Relaxed structures from a DFT study of the aqueous cleavage of the Si-Si bond of SiH2(SiH3)-SiH3 (a cluster model of silicon) by F⁻; 3 further explicit waters

They can include metastable forms and fragments. Learned potentials proposed many of the starting structures.

The reactants' complex (1 F, 14 H, 3 O and 3 Si atoms, charge -1, singlet), relaxed in B3LYP-D4 in a continuum of water:
21
pbc="F F F"
Si -1.186 -0.621 2.103
Si -0.517 -1.741 0.152
Si -1.605 -0.863 -1.732
F 1.603 1.746 -0.356
O 2.423 0.496 1.758
O -0.587 3.094 -0.11
O 1.992 0.177 -2.378
H -2.63 -0.881 2.347
H -0.996 0.845 1.964
H -0.42 -1.091 3.287
H -0.867 -3.184 0.284
H 0.959 -1.647 -0.016
H -3.07 -1.088 -1.603
H -1.139 -1.526 -2.979
H -1.366 0.598 -1.849
H 2.099 0.966 0.938
H 2.381 -0.444 1.533
H 0.252 2.557 -0.198
H -1.162 2.555 0.453
H 1.832 0.771 -1.591
H 2.002 -0.718 -2.009

The products' complex (1 F, 14 H, 3 O and 3 Si atoms, charge -1, singlet), relaxed in B3LYP-D4 in a continuum of water:
21
pbc="F F F"
Si 1.81 0.09 -0.059
Si -0.185 -0.424 -1.205
Si -1.539 0.471 2.527
F 0.354 -2.211 -0.996
O 1.08 2.65 -2.993
O -0.088 -3.534 1.273
O -0.712 1.266 -1.527
H 1.909 -0.637 1.241
H 3.006 -0.323 -0.853
H 1.994 1.539 0.25
H -0.166 -0.691 -2.668
H -1.39 -0.777 -0.401
H -2.892 0.26 1.959
H -1.66 1.096 3.869
H -0.841 -0.83 2.655
H 0.397 2.15 -2.468
H 0.751 2.633 -3.904
H -0.239 -2.852 1.945
H 0.073 -3.026 0.442
H -0.76 1.369 1.64
H -0.9 1.78 -0.727

An intermediate (1 F, 14 H, 3 O and 3 Si atoms, charge -1, singlet), relaxed in B3LYP-D4 in a continuum of water:
21
pbc="F F F"
Si -2.544 0.654 1.258
Si -0.652 -0.88 1.139
Si 0.998 0.734 1.596
F 0.854 -2.109 1.025
O 2.186 -1.936 -1.222
O 0.538 -0.383 -2.765
O -0.26 2.038 -1.684
H -2.67 1.422 2.544
H -2.504 1.74 0.214
H -3.906 0.045 1.068
H -1.141 -1.749 2.248
H -0.962 -1.29 -0.26
H 2.085 0.754 0.578
H 0.469 2.124 1.695
H 1.65 0.441 2.907
H 1.714 -2.011 -0.35
H 3.009 -1.465 -1.022
H 1.005 -0.224 -3.598
H 1.161 -0.928 -2.22
H 0.007 1.153 -2.027
H -1.034 1.871 -1.125

An intermediate (1 F, 14 H, 3 O and 3 Si atoms, charge -1, singlet), relaxed in B3LYP-D4 in a continuum of water:
21
pbc="F F F"
Si 1.077 -0.164 -1.754
Si 0.135 1.667 -0.63
Si 2.131 0.489 1.976
F -1.186 2.116 -1.556
O -0.347 -1.77 2.1
O -1.862 -1.892 -0.186
O -3.319 0.138 -1.373
H 1.191 -1.346 -0.867
H 0.25 -0.536 -2.935
H 2.434 0.204 -2.237
H 0.952 2.9 -0.64
H -0.489 1.393 0.681
H 3.655 0.46 1.858
H 1.912 1.056 0.55
H 2.039 1.848 2.668
H 0.43 -1.137 2.134
H -0.894 -1.52 2.861
H -1.292 -1.804 0.619
H -1.344 -2.427 -0.805
H -2.765 -0.554 -0.942
H -2.708 0.879 -1.522
